Relaxed crystal structures

UAu2Al (Pnma), relaxed in PBE:
{"group": "Pnma", "cell": {"a": 8.657, "b": 6.875, "c": 5.532}, "sites": [["U", "4c", 0.0642, 0.25, 0.1579], ["Au", "8d", 0.1727, 0.0422, 0.6422], ["Al", "4c", 0.3951, 0.25, 0.8427]]}

AuUTe2 (P3m1), relaxed in PBE:
{"group": "P3m1", "cell": {"a": 4.633, "c": 6.897}, "sites": [["U", "1a", 0, 0, 0], ["Te", "1b", "1/3", "2/3", 0.2551], ["Te", "1c", "2/3", "1/3", 0.7582], ["Au", "1c", "2/3", "1/3", 0.3419]]}
